Relaxed structures from a DFT study of these cases:
- an O vacancy near the interface of amorphous SiO2 on amorphous InGaZnO4 (model 2)
- an O vacancy with added 2 H near the interface of amorphous SiO2 on amorphous InGaZnO4 (model 2)

They can include metastable forms and reference structures, such as a clean host or a free molecule. Learned potentials proposed many of the starting structures, and made any amorphous part.

A periodic cell (Ga20H2In20O149Si35Zn20, charge +4), relaxed in r2SCAN:
246
Lattice="11 0 0 0 11 0 0 0 26.7144" pbc="T T T"
O 6.94 1.25 0.066
O 1.271 6.96 0.103
In 10.97 8.963 0.061
O 3.511 9.062 0.212
O 7.285 3.728 0.522
Zn 10.626 3.414 0.655
O 6.605 6.748 0.671
O 9.579 10.465 0.822
O 6.753 9.337 0.886
Zn 5.802 10.986 0.923
Ga 2.492 10.515 1.148
Zn 2.707 7.62 1.34
O 9.835 7.802 1.387
Zn 2.29 2.577 1.668
O 3.911 6.205 1.723
Zn 10.956 6.255 1.734
O 4.151 0.09 1.82
O 1.387 9.189 1.855
O 0.975 4.159 1.998
O 9.068 5.315 2.004
Zn 10.438 0.589 2.177
O 1.439 0.895 2.212
O 9.768 2.446 2.159
In 8.474 9.143 2.219
In 7.96 3.461 2.622
In 5.716 6.6 2.552
O 1.351 6.781 3.023
O 3.364 3.262 3.054
In 2.769 5.244 3.205
O 6.634 2.029 3.351
O 7.436 7.63 3.385
Ga 4.529 10.218 3.473
O 9.009 10.788 3.451
O 6.823 5.087 3.611
O 6.36 10.189 3.632
Ga 8.64 6.076 3.725
Ga 1.48 8.534 3.659
O 3.44 8.735 3.661
In 0.092 3.393 3.754
Zn 4.8 2.341 3.855
Zn 1.883 0.736 4.148
Ga 7.404 0.623 4.292
O 9.276 4.151 4.407
O 4.433 6.234 4.415
O 3.801 0.607 4.462
O 9.873 6.976 4.7
O 0.841 10.01 4.675
O 0.437 1.748 4.977
Zn 6.873 8.657 5.02
Zn 10.093 0.044 5.123
O 1.599 4.625 5.123
Ga 5.807 5.193 5.243
Ga 3.706 7.728 5.386
O 4.723 3.602 5.53
O 8.631 1.313 5.571
O 1.782 7.81 5.569
O 5.008 9.057 5.843
In 0.264 6.305 6.026
O 8.291 9.531 6.019
O 6.163 0.84 6.128
Ga 2.927 3.68 6.08
O 6.627 6.755 6.161
In 9.05 3.246 6.322
O 7.092 4.254 6.332
In 4.263 0.109 6.485
O 2.687 1.871 6.54
Ga 1.105 9.45 6.506
Zn 6.153 2.639 6.782
O 3.962 6.806 7.03
Ga 0.9 1.586 7.064
O 10.982 10.95 7.086
Zn 7.804 0.324 7.195
O 9.525 5.308 7.178
Ga 7.697 5.764 7.317
O 2.703 9.954 7.309
Zn 5.543 7.865 7.427
O 10.773 2.968 7.501
O 10.852 8.295 7.466
Ga 9.009 8.711 7.453
O 3.119 4.154 7.855
O 7.819 2.275 8.005
O 1.155 6.107 8.148
Ga 3.039 5.965 8.319
O 8.149 7.345 8.413
Zn 10.952 4.6 8.487
Zn 3.266 2.345 8.627
O 8.488 10.117 8.638
O 4.551 0.825 8.686
O 1.542 1.461 8.938
O 5.481 8.915 8.968
O 7.073 5.018 9.092
Zn 10.327 10.755 9.06
Ga 0.687 7.806 9.197
In 3.59 9.835 9.194
Ga 8.481 2.819 9.605
O 2.605 7.862 9.601
Ga 8.683 6.095 9.803
O 4.139 5.847 9.859
O 0.628 9.592 9.901
O 9.525 4.37 10.007
O 9.764 1.471 10.106
Ga 5.554 4.699 10.093
In 7.192 8.962 10.132
O 10.435 6.87 10.232
Ga 0.541 2.104 10.291
O 4.285 3.19 10.359
O 1.215 3.848 10.672
In 5.238 1.265 10.76
O 7.295 2.231 10.941
O 7.859 7.063 11.137
Ga 3.584 7.24 11.129
O 3.587 10.785 11.126
O 8.938 9.512 11.292
O 6.382 10.595 11.339
Ga 2.948 4.088 11.394
Zn 10.994 5.187 11.388
In 8.363 0.448 11.692
O 5.258 7.952 11.735
In 1.55 10.146 11.702
O 0.846 1.118 11.778
O 5.919 4.757 11.892
O 2.91 5.807 12.181
In 9.635 7.874 12.295
O 2.79 8.502 12.39
Zn 6.864 3.234 12.655
In 6.469 6.554 12.657
In 4.659 9.74 12.686
O 10.89 6.333 12.859
O 5.485 1.961 13.019
O 2.868 3.405 13.136
O 8.523 4.093 13.205
Zn 1.475 7.288 13.313
O 0.326 9.099 13.264
H 9.422 3.643 13.444
In 1.425 1.965 13.535
H 8.568 5.004 13.563
O 8.643 0.459 13.676
O 8.186 6.803 13.803
O 10.771 3.254 13.904
O 2.004 10.972 13.87
In 3.409 5.122 14.191
O 5.327 10.681 14.329
O 5.216 6.199 14.383
Si 5.367 1.278 14.509
Si 0.904 9.987 14.546
O 8.95 8.978 14.806
Si 9.111 10.601 14.94
O 2.214 6.609 15.057
O 3.915 1.754 15.205
Si 8.259 7.582 15.242
O 10.712 10.861 15.178
O 6.617 1.891 15.409
Si 10.69 3.225 15.525
O 1.347 2.633 15.684
Si 5.313 7.168 15.726
O 4.133 8.27 15.66
O 1.568 9.044 15.661
O 6.75 7.863 15.756
O 9.35 2.394 15.886
Si 2.592 7.869 16.057
Si 2.94 2.556 16.196
O 3.607 4.101 16.194
O 8.303 0.064 16.261
Si 7.954 1.638 16.349
O 9.091 6.721 16.291
O 10.617 4.591 16.367
O 5.03 6.192 16.968
Si 9.589 5.513 17.258
Si 4.561 4.734 17.45
O 2.504 7.58 17.623
O 2.875 1.982 17.655
O 5.837 3.825 17.705
O 8.319 4.662 17.771
O 7.692 2.104 17.868
Si 7.289 3.577 18.404
O 0.558 0.865 18.507
O 10.377 6.165 18.473
O 3.61 4.779 18.716
Si 1.854 1.806 18.901
Si 2.554 7.926 19.217
O 1.307 3.245 19.38
O 9.772 9.784 19.392
O 2.937 9.47 19.474
Si 10.735 0.075 19.688
O 1.129 7.529 19.834
O 2.813 1.09 19.98
O 7.217 3.649 20.007
Si 10.841 6.578 19.965
O 3.648 7.033 19.983
Si 3.805 5.45 20.197
O 9.81 1.157 20.489
Si 2.499 10.605 20.551
O 5.288 5.238 20.723
O 9.728 7.479 20.71
O 0.901 10.534 20.683
Si 1.264 4.023 20.81
O 0.148 5.196 20.764
Si 9.251 9.017 20.77
O 2.691 4.735 21.117
O 7.66 9.049 21.11
Si 6.47 4.317 21.297
Si 9.3 0.617 21.941
O 1 2.856 21.902
O 9.781 10.027 21.984
O 3.157 10.462 21.987
O 7.684 0.526 22.101
O 7.472 5.256 22.116
O 5.786 3.185 22.229
Si 7.18 9.977 22.375
O 5.597 9.79 22.468
O 9.962 1.571 23.067
Si 4.321 10.555 23.072
Si 0.426 2.247 23.266
O 4.797 1.048 23.435
Si 8.241 5.737 23.45
O 8.723 7.293 23.358
O 9.65 4.912 23.459
Si 5.255 2.572 23.604
O 7.814 9.65 23.852
O 1.307 1.138 24.087
O 3.912 3.309 24.217
O 0.493 3.423 24.371
O 0.922 5.962 24.429
Si 8.834 8.514 24.408
O 3.751 9.867 24.417
Si 10.771 4.839 24.581
O 6.426 2.734 24.735
O 7.448 5.455 24.806
O 10.288 8.997 24.853
O 3.14 7.298 24.978
O 5.529 8.295 25.438
Si 3.944 8.634 25.422
Si 2.042 6.264 25.549
Si 1.124 1.21 25.697
Si 3.447 3.424 25.75
O 8.14 7.97 25.818
O 2.758 4.854 26.026
O 10.182 4.851 26.127
O 10.668 1.739 26.252
O 2.314 2.288 26.314
Si 6.342 2.745 26.349
O 1.438 10.762 26.344
Zn 8.871 0.891 26.525
Si 6.688 8.121 26.515
O 4.744 3.024 26.698
In 8.242 5.6 26.686

A periodic cell (Ga20H2In20O149Si35Zn20, charge +4), relaxed in r2SCAN:
246
Lattice="11 0 0 0 11 0 0 0 26.7144" pbc="T T T"
In 8.372 5.763 0.043
In 10.985 8.976 0.008
O 7 1.404 0.069
O 3.533 9.014 0.194
O 7.299 3.881 0.525
Zn 10.745 3.54 0.626
O 6.669 6.854 0.722
Zn 5.844 0.118 0.815
O 9.622 10.512 0.805
O 6.742 9.438 0.876
Ga 2.533 10.495 1.081
Zn 2.668 7.533 1.242
O 9.746 7.835 1.297
O 4.202 0.105 1.726
Zn 2.393 2.544 1.693
O 3.951 6.191 1.697
O 1.417 9.197 1.812
O 1.094 4.097 2.002
O 9.1 5.341 2.039
O 9.786 2.475 2.051
Zn 10.526 0.617 2.153
O 1.519 0.873 2.168
In 8.461 9.226 2.206
Zn 10.745 6.564 2.286
In 7.976 3.46 2.558
In 5.708 6.66 2.573
O 1.498 6.848 2.955
O 3.446 3.24 3.106
In 2.806 5.21 3.147
O 6.677 2.028 3.304
O 7.459 7.655 3.402
Ga 4.624 10.263 3.359
O 9.073 10.834 3.437
O 6.802 5.088 3.603
Ga 1.678 8.603 3.604
In 0.069 3.414 3.687
O 3.597 8.76 3.674
O 6.434 10.21 3.677
Ga 8.534 6.028 3.756
Zn 4.901 2.384 3.965
Zn 1.982 0.791 4.113
Ga 7.462 0.676 4.303
O 3.9 0.608 4.405
O 9.241 4.133 4.373
O 4.458 6.247 4.45
O 10.049 6.873 4.365
O 0.985 10.025 4.6
O 0.496 1.784 4.859
O 1.581 4.675 5.038
Zn 6.929 8.691 5.044
Zn 10.217 0.132 5.054
Ga 5.831 5.176 5.266
O 8.714 1.348 5.542
Ga 3.779 7.716 5.453
O 1.86 7.793 5.537
O 4.719 3.66 5.582
In 0.322 6.339 5.904
O 5.104 9.011 5.944
Ga 2.888 3.7 5.985
O 8.342 9.601 6.024
O 6.226 0.994 6.132
O 6.714 6.785 6.099
In 9.082 3.251 6.308
In 4.377 0.052 6.386
O 2.731 1.87 6.447
O 7.154 4.285 6.361
Ga 1.172 9.491 6.44
O 0.051 10.954 6.931
O 9.663 5.361 7.008
Zn 7.89 0.434 7.145
Ga 0.97 1.543 7.087
Zn 6.155 2.745 7.092
Ga 7.842 5.848 7.226
O 4.01 6.788 7.151
O 2.779 9.88 7.231
O 10.86 2.967 7.429
O 10.969 8.337 7.448
Ga 9.187 8.9 7.439
Zn 5.668 7.779 7.47
O 2.806 4.177 7.772
O 8.008 2.324 8.055
Zn 0.027 4.595 8.337
O 1.128 6.172 8.291
O 8.405 7.444 8.297
Zn 3.426 2.384 8.381
Ga 2.998 5.912 8.363
O 4.58 0.519 8.496
O 8.513 10.221 8.651
O 5.306 3.081 8.844
O 1.766 1.491 8.886
O 7.104 5.413 8.982
O 5.528 8.683 9.108
In 3.659 9.674 9.095
Ga 0.707 7.835 9.209
Ga 8.588 2.782 9.71
Ga 8.684 6.25 9.743
O 2.636 7.832 9.69
Ga 5.627 4.642 9.79
Zn 10.002 10.767 9.817
O 9.498 4.508 9.979
O 3.97 5.552 10.023
O 9.992 1.678 10.092
In 7.247 9.22 10.065
O 0.475 9.529 10.072
Ga 0.756 2.163 10.199
In 5.309 1.282 10.257
O 10.487 6.988 10.429
O 1.315 3.89 10.751
O 7.337 2.145 11.011
O 7.961 7.395 11.037
O 3.599 10.691 10.989
Zn 10.966 5.178 11.22
Ga 3.585 7.173 11.21
O 4.369 2.902 11.255
O 8.9 9.974 11.389
O 6.212 10.636 11.352
Ga 3.012 4.106 11.516
O 6.281 4.862 11.601
In 1.651 10.2 11.648
O 0.986 1.157 11.701
O 5.185 7.858 11.941
In 9.691 8.176 12.155
Zn 6.039 3.167 12.324
In 7.802 0.54 12.414
O 2.935 5.826 12.4
O 2.745 8.508 12.418
In 6.683 6.627 12.485
In 4.607 9.783 12.629
O 10.893 6.199 12.911
O 2.776 3.417 13.333
Zn 1.513 7.301 13.332
O 0.295 8.989 13.368
O 6.227 1.792 13.529
In 1.308 1.98 13.509
H 10.587 5.684 13.674
O 8.277 7.262 13.678
O 1.964 10.972 13.797
O 10.708 3.203 14.066
O 8.434 10.705 14.129
In 3.171 5.058 14.402
O 5.307 10.518 14.382
O 5.434 5.845 14.516
Si 0.957 9.963 14.554
Si 5.553 1.043 14.83
H 5.952 5.065 14.781
O 2.086 6.605 15.168
O 4.069 1.662 15.282
Si 8.415 7.429 15.302
O 10.802 10.801 15.289
Si 9.248 10.293 15.43
O 4.249 7.966 15.543
O 9.351 8.677 15.61
O 1.806 9.109 15.624
O 1.405 2.44 15.735
Si 10.693 3.012 15.662
O 9.037 6.097 15.932
Si 5.467 6.99 15.868
O 6.892 7.665 15.854
O 6.638 1.384 15.996
O 9.346 2.185 16.047
Si 2.683 7.854 16.072
Si 2.997 2.401 16.228
O 3.65 3.986 16.282
O 10.717 4.298 16.635
Si 8.082 1.38 16.758
O 8.605 10.858 16.796
O 5.175 5.993 17.066
Si 9.575 5.293 17.254
Si 4.598 4.564 17.58
O 2.709 7.651 17.639
O 2.956 1.871 17.707
O 8.293 4.532 17.849
O 5.842 3.617 17.869
O 7.841 1.994 18.221
O 10.213 6.277 18.332
O 0.59 0.823 18.517
Si 7.318 3.473 18.59
O 3.6 4.762 18.779
Si 1.88 1.766 18.924
Si 2.56 7.953 19.244
O 1.34 3.226 19.331
O 9.768 9.781 19.39
O 1.067 7.547 19.644
O 2.957 9.477 19.556
Si 10.744 0.054 19.701
Si 10.774 6.606 19.832
O 2.8 1.092 20.058
O 3.572 7.024 20.065
O 7.256 3.717 20.16
Si 3.758 5.446 20.267
O 9.838 1.159 20.484
O 0.108 5.196 20.563
Si 2.488 10.609 20.631
O 9.708 7.481 20.665
O 0.891 10.497 20.706
Si 1.21 4.019 20.751
O 5.25 5.262 20.76
Si 9.225 9.02 20.764
O 2.619 4.73 21.146
O 7.632 9.062 21.083
Si 6.441 4.391 21.398
O 0.894 2.87 21.836
Si 9.292 0.628 21.93
O 7.673 0.558 22.025
O 9.753 10.029 21.973
O 3.111 10.499 22.078
O 7.374 5.375 22.224
O 5.75 3.219 22.252
Si 7.151 10.021 22.332
O 5.564 9.86 22.403
O 9.945 1.566 23.07
Si 4.329 10.61 23.108
Si 0.399 2.276 23.246
O 9.635 4.993 23.414
O 8.727 7.387 23.356
O 4.819 1.094 23.479
Si 8.242 5.838 23.505
Si 5.245 2.628 23.643
O 7.768 9.724 23.815
O 1.328 1.204 24.058
O 3.902 3.372 24.218
O 0.477 3.481 24.305
O 0.939 6.008 24.301
Si 8.823 8.626 24.392
Si 10.775 4.904 24.524
O 3.817 9.926 24.467
O 6.433 2.848 24.738
O 3.202 7.327 24.839
O 10.275 9.129 24.809
O 7.519 5.571 24.897
Si 2.045 6.355 25.424
O 5.565 8.297 25.425
Si 3.982 8.633 25.401
Si 1.174 1.264 25.678
Si 3.447 3.519 25.753
O 8.154 8.1 25.812
O 2.729 4.946 25.978
O 10.227 4.919 26.074
O 10.739 1.82 26.24
O 2.358 2.345 26.297
O 1.489 10.802 26.289
Si 6.371 2.895 26.354
Si 6.708 8.197 26.526
Zn 8.953 1.029 26.6
O 1.286 7.131 26.63
O 4.762 3.154 26.695

A periodic cell (Ga20H2In20O149Si35Zn20, charge +4), relaxed in r2SCAN:
246
Lattice="11 0 0 0 11 0 0 0 26.7144" pbc="T T T"
In 8.267 5.702 0.027
In 10.95 8.938 0.036
O 6.928 1.342 0.055
O 3.478 9.019 0.224
O 7.257 3.812 0.535
Zn 10.672 3.527 0.693
O 6.581 6.805 0.729
Zn 5.768 0.068 0.829
O 9.559 10.484 0.792
O 6.686 9.396 0.909
Ga 2.482 10.482 1.134
Zn 2.634 7.531 1.294
O 9.736 7.824 1.356
Zn 2.347 2.535 1.722
O 3.893 6.168 1.731
O 4.147 0.096 1.782
O 1.363 9.192 1.871
Zn 10.469 0.613 2.111
O 9.749 2.47 2.148
O 1.028 4.079 2.078
O 9.015 5.329 2.059
O 1.456 0.871 2.229
In 8.422 9.191 2.203
Zn 10.709 6.495 2.289
In 7.926 3.461 2.591
In 5.66 6.623 2.594
O 1.446 6.821 2.991
O 3.416 3.224 3.119
In 2.753 5.185 3.191
O 6.626 2.032 3.349
O 7.407 7.645 3.411
Ga 4.561 10.266 3.426
O 9.034 10.819 3.417
O 6.76 5.075 3.655
Ga 1.591 8.574 3.655
O 3.516 8.768 3.707
O 6.377 10.22 3.712
In 0.027 3.37 3.772
Ga 8.487 6.029 3.785
Zn 4.843 2.365 4.02
Ga 7.468 0.656 4.24
Zn 1.909 0.752 4.158
O 9.198 4.122 4.431
O 10.012 6.836 4.407
O 3.828 0.6 4.481
O 4.417 6.239 4.452
O 0.868 10.004 4.676
O 0.43 1.725 4.976
Zn 6.877 8.684 5.047
Zn 10.1 0.038 5.105
O 1.551 4.623 5.108
Ga 5.765 5.177 5.31
Ga 3.734 7.713 5.445
O 8.623 1.309 5.569
O 4.666 3.647 5.625
O 1.814 7.771 5.554
O 5.049 9.018 5.934
In 0.269 6.297 5.962
O 8.354 9.567 5.967
Ga 2.861 3.672 6.084
O 6.672 6.793 6.128
O 6.114 0.988 6.327
In 8.979 3.249 6.345
O 7.061 4.27 6.425
In 4.284 0.042 6.482
O 2.669 1.847 6.539
Ga 1.118 9.444 6.479
Ga 0.871 1.609 7.037
O 9.576 5.399 7.122
O 4.035 6.714 7.097
O 10.998 10.95 7.084
Zn 7.797 0.405 7.187
Zn 6.069 2.743 7.192
Ga 7.766 5.848 7.264
O 2.724 9.805 7.268
O 10.762 3.007 7.431
O 10.873 8.308 7.422
Ga 9.078 8.845 7.437
Zn 5.593 7.839 7.485
O 2.831 4.118 7.882
O 8.011 2.298 8.108
O 1.123 6.148 8.134
Ga 2.994 5.92 8.328
O 8.233 7.502 8.398
Zn 0.002 4.577 8.451
O 4.327 0.539 8.627
Zn 3.259 2.293 8.565
O 8.556 10.24 8.629
O 1.483 1.478 8.938
O 5.336 2.982 9.019
O 7.151 5.325 9.007
Ga 0.702 7.778 9.141
O 5.477 8.817 9.081
Zn 10.447 10.836 9.064
In 3.498 9.669 9.205
O 2.677 7.662 9.624
Ga 8.643 2.777 9.722
Ga 5.695 4.6 9.808
Ga 8.718 6.191 9.761
O 0.823 9.585 9.792
O 9.532 4.433 10.031
O 4.001 5.459 9.961
In 7.306 9.006 10.056
In 5.362 1.184 10.294
O 9.9 1.468 10.289
O 10.465 6.941 10.262
Ga 0.692 2.108 10.43
O 1.206 3.938 10.637
O 7.41 2.186 11.078
O 3.796 2.617 11.14
Ga 2.981 4.252 11.148
O 7.906 7.124 11.134
Ga 3.598 7.158 11.222
O 9.077 9.558 11.233
O 3.64 10.753 11.223
Zn 10.974 5.246 11.335
O 6.429 10.631 11.288
O 6.065 4.716 11.657
In 1.531 10.073 11.698
In 8.439 0.425 11.807
O 5.254 7.842 11.811
O 1.136 1.147 11.889
O 2.995 5.718 12.303
In 9.641 7.908 12.319
Zn 6.257 3.028 12.391
O 2.756 8.414 12.361
In 6.562 6.465 12.626
In 4.752 9.685 12.677
In 2.982 1.549 12.825
O 10.89 6.316 12.889
O 0.358 9.123 13.302
O 5.12 1.976 13.385
Zn 1.46 7.308 13.385
O 2.449 3.474 13.532
H 1.471 3.594 13.693
O 8.602 0.224 13.785
O 8.187 7.086 13.758
O 2.281 10.8 13.789
H 10.694 4.92 13.956
O 10.884 3.97 14.142
In 3.425 5.156 14.327
O 5.325 6.098 14.38
O 5.369 10.592 14.387
Si 1.053 10.049 14.533
Si 5.313 1.14 14.801
O 2.196 6.63 15.119
Si 9.267 10.573 15.084
O 10.865 10.93 15.147
O 9.146 8.953 15.176
Si 8.335 7.577 15.314
O 3.8 1.53 15.418
O 6.603 1.768 15.572
O 4.219 8.167 15.647
O 9.305 2.492 15.661
Si 10.711 3.322 15.651
Si 5.396 7.058 15.75
O 1.678 9.096 15.67
O 1.194 2.578 15.782
O 6.825 7.753 15.881
Si 2.66 7.897 16.089
Si 2.761 2.483 16.235
O 3.565 3.991 16.205
O 9.158 6.506 16.16
O 8.524 0.144 16.402
Si 8.053 1.68 16.383
O 10.594 4.444 16.796
O 5.025 6.04 16.932
Si 9.508 5.505 17.39
Si 4.505 4.619 17.484
O 2.778 2.02 17.738
O 2.577 7.651 17.656
O 5.752 3.686 17.81
O 7.848 2.211 17.885
O 8.134 4.801 17.857
Si 7.245 3.594 18.473
O 0.466 0.9 18.567
O 10.167 6.325 18.576
O 3.533 4.8 18.719
Si 1.752 1.848 18.972
Si 2.542 7.972 19.257
O 1.213 3.29 19.436
O 9.677 9.832 19.463
O 2.915 9.511 19.551
Si 10.656 0.109 19.75
O 1.089 7.572 19.797
Si 10.785 6.663 20.03
O 3.607 7.05 20.028
O 2.708 1.135 20.059
O 7.198 3.628 20.077
Si 3.759 5.462 20.205
O 9.759 1.207 20.56
Si 2.425 10.639 20.615
O 5.257 5.235 20.68
O 0.827 10.526 20.717
O 0.113 5.269 20.793
Si 1.206 4.077 20.856
O 9.742 7.567 20.857
Si 9.196 9.078 20.86
O 2.654 4.757 21.142
O 7.602 9.096 21.176
Si 6.414 4.329 21.328
Si 9.234 0.68 22.011
O 0.928 2.918 21.951
O 9.716 10.095 22.065
O 3.068 10.512 22.06
O 7.617 0.586 22.154
O 5.689 3.206 22.234
O 7.378 5.275 22.183
Si 7.108 10.037 22.425
O 5.523 9.86 22.489
O 9.899 1.631 23.137
Si 4.254 10.612 23.122
Si 0.371 2.3 23.318
O 8.613 7.338 23.39
O 4.727 1.101 23.499
O 9.587 4.964 23.481
Si 8.168 5.773 23.502
Si 5.185 2.628 23.631
O 7.733 9.705 23.904
O 1.267 1.193 24.121
O 3.853 3.38 24.237
O 0.441 3.475 24.416
O 0.881 6.004 24.365
Si 8.762 8.561 24.432
O 3.722 9.92 24.478
Si 10.723 4.897 24.592
O 6.376 2.816 24.734
O 10.229 9.026 24.843
O 7.415 5.5 24.881
O 3.15 7.316 24.886
O 5.504 8.315 25.448
Si 3.917 8.639 25.422
Si 2.003 6.339 25.474
Si 1.115 1.256 25.736
Si 3.4 3.503 25.773
O 8.096 8.026 25.859
O 2.686 4.928 26.022
O 10.162 4.916 26.142
O 10.675 1.797 26.317
O 2.307 2.334 26.344
Si 6.315 2.844 26.349
O 1.425 10.794 26.353
Zn 8.872 0.96 26.538
Si 6.639 8.161 26.55
O 4.716 3.12 26.708
O 1.252 7.11 26.691

A periodic cell (Ga20H2In20O149Si35Zn20, charge +3, net moment 1 μB), relaxed in r2SCAN:
246
Lattice="11 0 0 0 11 0 0 0 26.7144" pbc="T T T"
In 8.269 5.719 0.043
In 10.935 8.948 0.048
O 6.929 1.361 0.073
O 3.466 9.018 0.221
O 7.25 3.83 0.536
Zn 10.669 3.542 0.696
O 6.571 6.817 0.725
O 9.562 10.494 0.812
Zn 5.779 0.09 0.864
O 6.689 9.412 0.904
Ga 2.472 10.484 1.137
Zn 2.621 7.528 1.294
O 9.71 7.829 1.355
Zn 2.341 2.528 1.73
O 3.886 6.166 1.718
O 4.14 0.095 1.78
O 1.348 9.194 1.867
O 9.734 2.466 2.122
O 1.026 4.068 2.074
O 9.013 5.327 2.057
Zn 10.464 0.608 2.16
O 1.455 0.866 2.232
In 8.408 9.208 2.227
Zn 10.685 6.521 2.321
In 7.918 3.451 2.598
In 5.65 6.62 2.592
O 1.445 6.824 2.971
O 3.44 3.236 3.085
In 2.75 5.185 3.188
O 6.619 2.02 3.347
O 7.402 7.637 3.407
Ga 4.561 10.26 3.425
O 9.017 10.835 3.433
O 6.75 5.07 3.647
Ga 1.59 8.574 3.655
O 3.514 8.762 3.685
O 6.379 10.214 3.692
In 0.023 3.372 3.773
Ga 8.476 6.017 3.79
Zn 4.838 2.368 4.018
Zn 1.912 0.752 4.172
Ga 7.431 0.66 4.304
O 9.186 4.114 4.418
O 4.415 6.239 4.438
O 10.013 6.821 4.395
O 3.832 0.598 4.473
O 0.865 10.004 4.67
O 0.425 1.722 4.959
Zn 6.877 8.676 5.046
Zn 10.096 0.04 5.117
O 1.553 4.621 5.088
Ga 5.758 5.177 5.311
Ga 3.732 7.712 5.439
O 1.815 7.769 5.534
O 8.639 1.323 5.583
O 4.659 3.646 5.615
O 5.051 9.016 5.915
O 8.367 9.562 5.936
In 0.267 6.297 5.972
Ga 2.853 3.672 6.085
O 6.671 6.791 6.117
O 6.144 0.98 6.258
In 8.995 3.262 6.356
O 7.061 4.269 6.411
In 4.297 0.042 6.477
O 2.671 1.844 6.52
Ga 1.119 9.448 6.477
Ga 0.888 1.598 7.063
O 9.574 5.386 7.107
O 4.039 6.704 7.075
O 0.002 10.949 7.088
Zn 7.813 0.429 7.203
Zn 6.078 2.736 7.176
O 2.733 9.799 7.248
Ga 7.766 5.848 7.26
O 10.788 3.011 7.42
O 10.873 8.302 7.401
Ga 9.077 8.842 7.415
Zn 5.586 7.838 7.483
O 2.83 4.125 7.876
O 8.014 2.307 8.109
O 1.119 6.144 8.104
Ga 2.996 5.931 8.324
O 8.244 7.496 8.379
Zn 0.02 4.565 8.471
O 4.357 0.534 8.6
Zn 3.293 2.307 8.569
O 8.55 10.234 8.604
O 1.526 1.481 8.933
O 5.341 2.985 8.993
O 7.16 5.328 8.999
Ga 0.71 7.772 9.132
O 5.473 8.819 9.072
Zn 10.428 10.805 9.092
In 3.485 9.678 9.204
O 2.674 7.636 9.599
Ga 8.654 2.77 9.731
Ga 5.707 4.597 9.803
Ga 8.725 6.189 9.756
O 0.846 9.582 9.773
O 4.014 5.461 9.945
O 9.539 4.432 10.024
In 7.311 9.009 10.044
In 5.377 1.179 10.29
O 9.92 1.461 10.262
O 10.476 6.937 10.254
Ga 0.705 2.1 10.415
O 1.203 3.939 10.613
O 7.444 2.176 11.099
O 3.79 2.617 11.113
Ga 2.986 4.255 11.108
O 7.918 7.134 11.125
Ga 3.591 7.156 11.214
O 9.127 9.573 11.188
O 3.646 10.76 11.224
Zn 10.976 5.241 11.339
O 6.45 10.612 11.301
O 6.076 4.711 11.651
In 1.53 10.066 11.702
In 8.456 0.41 11.832
O 5.246 7.829 11.81
O 1.131 1.143 11.883
O 2.983 5.702 12.29
In 9.654 7.92 12.298
O 2.733 8.4 12.346
Zn 6.285 3.023 12.401
In 6.573 6.466 12.618
In 4.804 9.698 12.652
In 2.992 1.542 12.796
O 10.875 6.309 12.895
O 0.351 9.122 13.324
O 5.105 2.025 13.417
Zn 1.456 7.295 13.376
O 2.457 3.443 13.578
H 1.481 3.575 13.717
O 8.608 0.113 13.807
O 8.18 7.173 13.752
O 2.272 10.811 13.797
H 10.69 4.927 13.972
O 10.886 3.98 14.173
In 3.448 5.144 14.301
O 5.346 6.094 14.393
O 5.379 10.61 14.385
Si 1.059 10.048 14.545
Si 5.311 1.152 14.808
O 2.217 6.624 15.113
Si 9.284 10.538 15.135
O 10.875 10.921 15.187
Si 8.344 7.569 15.329
O 9.192 8.924 15.315
O 3.811 1.515 15.459
O 6.61 1.77 15.581
O 9.304 2.486 15.664
Si 10.712 3.313 15.668
O 4.238 8.162 15.669
O 1.697 9.094 15.677
O 1.188 2.565 15.807
Si 5.41 7.048 15.762
O 6.841 7.734 15.921
O 9.142 6.427 16.114
Si 2.674 7.889 16.081
Si 2.763 2.48 16.236
O 3.562 3.99 16.214
O 8.531 0.147 16.432
Si 8.053 1.678 16.39
O 10.588 4.41 16.842
O 5.035 6.032 16.949
Si 9.496 5.487 17.387
Si 4.499 4.613 17.486
O 2.779 2.029 17.748
O 2.579 7.639 17.653
O 5.741 3.675 17.828
O 7.85 2.214 17.895
O 8.123 4.804 17.887
Si 7.236 3.589 18.483
O 0.462 0.902 18.566
O 10.148 6.351 18.552
O 3.529 4.801 18.726
Si 1.748 1.851 18.969
Si 2.536 7.97 19.246
O 1.203 3.291 19.435
O 2.908 9.511 19.544
O 9.667 9.837 19.459
Si 10.651 0.111 19.745
O 1.08 7.577 19.785
Si 10.772 6.671 20.007
O 3.596 7.054 20.034
O 2.695 1.136 20.065
O 7.185 3.624 20.09
Si 3.748 5.466 20.206
O 9.756 1.209 20.559
Si 2.416 10.637 20.61
O 5.244 5.239 20.696
O 0.818 10.52 20.712
Si 1.191 4.084 20.849
O 0.096 5.274 20.768
O 9.733 7.572 20.847
Si 9.188 9.082 20.855
O 2.637 4.767 21.143
O 7.594 9.101 21.172
Si 6.404 4.331 21.337
O 0.912 2.929 21.947
Si 9.23 0.683 22.009
O 7.612 0.59 22.149
O 9.709 10.097 22.061
O 3.062 10.507 22.055
O 5.681 3.207 22.242
O 7.368 5.278 22.191
Si 7.103 10.041 22.423
O 5.517 9.867 22.485
O 9.894 1.635 23.134
Si 4.245 10.613 23.12
Si 0.364 2.308 23.317
O 8.607 7.343 23.387
O 4.714 1.103 23.497
O 9.586 4.972 23.474
Si 8.165 5.777 23.506
Si 5.177 2.629 23.639
O 7.728 9.708 23.897
O 1.263 1.202 24.117
O 3.846 3.385 24.239
O 0.437 3.486 24.41
O 0.879 6.012 24.354
Si 8.758 8.566 24.433
O 3.712 9.919 24.472
Si 10.72 4.907 24.589
O 6.369 2.813 24.74
O 10.224 9.026 24.845
O 7.422 5.503 24.889
O 3.152 7.318 24.878
O 5.5 8.328 25.448
Si 3.911 8.643 25.424
Si 1.997 6.349 25.467
Si 1.111 1.263 25.735
Si 3.393 3.511 25.777
O 8.087 8.033 25.854
O 2.676 4.936 26.014
O 10.159 4.927 26.135
O 10.676 1.814 26.306
O 2.305 2.339 26.34
O 1.423 10.801 26.348
Si 6.311 2.857 26.357
Zn 8.882 1 26.603
Si 6.634 8.175 26.553
O 4.712 3.134 26.707
O 1.244 7.124 26.676
